Relaxed structures: P4mm BaTiO3(110) on F-43m CdTe(110)

4 cells of BaTiO3(110) on 3 of CdTe(110), with [001] along [1-1-2]; the film is strained by +0.5% and −1.0% in the plane and +1.0% along its normal. The learned potential PET-MAD placed the film on the substrate, for up to three pairs of terminations. DFT then relaxed up to 6 Å on each side of the interface, with the rest of the substrate held and the rest of the film rigid, and the same atoms of each slab alone.

The strained slab of P4mm BaTiO3(110) alone (28 Ba, 84 O and 28 Ti atoms), relaxed in r2SCAN+rVV10:
140
Lattice="4.6152 6.5269 0 -9.2304 6.5269 0 0 0 33.6" pbc="T T F"
O 0.914 3.322 7.138
O -3.702 6.585 7.138
O 3.222 6.585 7.138
O -1.394 9.849 7.138
Ba -1.378 2.483 8.18
Ba -5.993 5.747 8.18
Ba 0.93 5.747 8.18
Ba -3.686 9.011 8.18
O -3.565 4.049 8.309
O -8.18 7.314 8.309
O -1.257 7.312 8.309
O -5.872 10.577 8.309
Ti -2.715 5.877 8.38
Ti -7.331 9.139 8.38
Ti -0.408 9.14 8.38
Ti -5.024 12.403 8.38
O -1.248 4.859 9.639
O -5.862 8.123 9.639
O 1.06 8.122 9.639
O -3.555 11.387 9.639
O 1.001 3.27 9.804
O -3.614 6.534 9.804
O 3.309 6.533 9.804
O -1.306 9.797 9.804
O -1.326 2.5 11.109
Ti -0.354 4.129 11.105
O -5.94 5.764 11.109
O 0.982 5.764 11.109
Ti -4.969 7.392 11.105
Ti 1.953 7.392 11.105
O -3.633 9.028 11.109
Ti -2.662 10.656 11.105
Ba -3.701 4.114 11.157
Ba -8.316 7.378 11.157
Ba -1.393 7.378 11.157
Ba -6.008 10.641 11.157
O -1.336 4.922 12.492
O -5.951 8.185 12.492
O 0.971 8.185 12.492
O -3.644 11.449 12.492
O 0.971 3.289 12.595
O -3.644 6.552 12.595
O 3.279 6.552 12.595
O -1.336 9.816 12.595
Ba -1.419 2.503 13.967
O -3.636 4.111 13.955
Ba -6.034 5.766 13.967
Ti -2.655 5.8 13.972
Ba 0.889 5.766 13.967
O -8.251 7.375 13.955
O -1.328 7.375 13.955
Ba -3.726 9.03 13.967
Ti -7.27 9.063 13.972
Ti -0.347 9.063 13.972
O -5.943 10.638 13.955
Ti -4.962 12.327 13.972
O 0.984 3.271 15.345
O -3.632 6.534 15.345
O 3.291 6.534 15.345
O -1.324 9.798 15.345
O -1.332 4.907 15.401
O -5.947 8.17 15.401
O 0.976 8.17 15.401
O -3.639 11.434 15.401
O -1.328 2.479 16.795
Ba -3.726 4.134 16.807
Ti -0.347 4.168 16.812
O -5.943 5.743 16.795
O 0.98 5.743 16.795
Ba -8.341 7.398 16.807
Ti -4.962 7.432 16.812
Ba -1.419 7.398 16.807
Ti 1.961 7.432 16.812
O -3.636 9.006 16.795
Ba -6.034 10.661 16.807
Ti -2.655 10.695 16.812
O 0.976 3.275 18.24
O -1.324 4.903 18.185
O -3.639 6.539 18.24
O 3.284 6.539 18.24
O -5.939 8.166 18.185
O 0.984 8.166 18.185
O -1.332 9.802 18.24
O -3.632 11.43 18.185
Ba -1.419 2.503 19.646
O -3.636 4.111 19.634
Ba -6.034 5.766 19.646
Ba 0.889 5.766 19.646
O -8.251 7.375 19.634
O -1.328 7.375 19.634
Ba -3.726 9.03 19.646
O -5.943 10.638 19.634
Ti -2.655 5.8 19.651
Ti -7.27 9.063 19.651
Ti -0.347 9.063 19.651
Ti -4.962 12.327 19.651
O 0.984 3.271 21.024
O -3.632 6.534 21.024
O 3.291 6.534 21.024
O -1.324 9.798 21.024
O -1.332 4.907 21.08
O -5.947 8.17 21.08
O 0.976 8.17 21.08
O -3.639 11.434 21.08
Ba -3.715 4.117 22.44
Ba -8.33 7.381 22.44
Ba -1.407 7.381 22.44
Ba -6.022 10.644 22.44
O -1.338 2.504 22.494
Ti -0.371 4.128 22.508
O -5.953 5.768 22.494
O 0.97 5.768 22.494
Ti -4.986 7.392 22.508
Ti 1.937 7.392 22.508
O -3.646 9.031 22.494
Ti -2.678 10.655 22.508
O 0.979 3.278 23.804
O -3.636 6.541 23.804
O 3.287 6.541 23.804
O -1.328 9.805 23.804
O -1.265 4.866 23.958
O -5.881 8.129 23.958
O 1.042 8.129 23.958
O -3.573 11.393 23.958
Ti -2.731 5.877 25.219
Ti -7.347 9.14 25.219
Ti -0.424 9.14 25.219
Ti -5.039 12.404 25.219
O -3.576 4.054 25.296
O -8.191 7.318 25.296
O -1.268 7.318 25.296
O -5.883 10.581 25.296
Ba -1.392 2.487 25.45
Ba -6.007 5.751 25.45
Ba 0.916 5.751 25.45
Ba -3.7 9.014 25.45
O 0.912 3.32 26.475
O -3.703 6.583 26.475
O 3.22 6.583 26.475
O -1.396 9.846 26.475
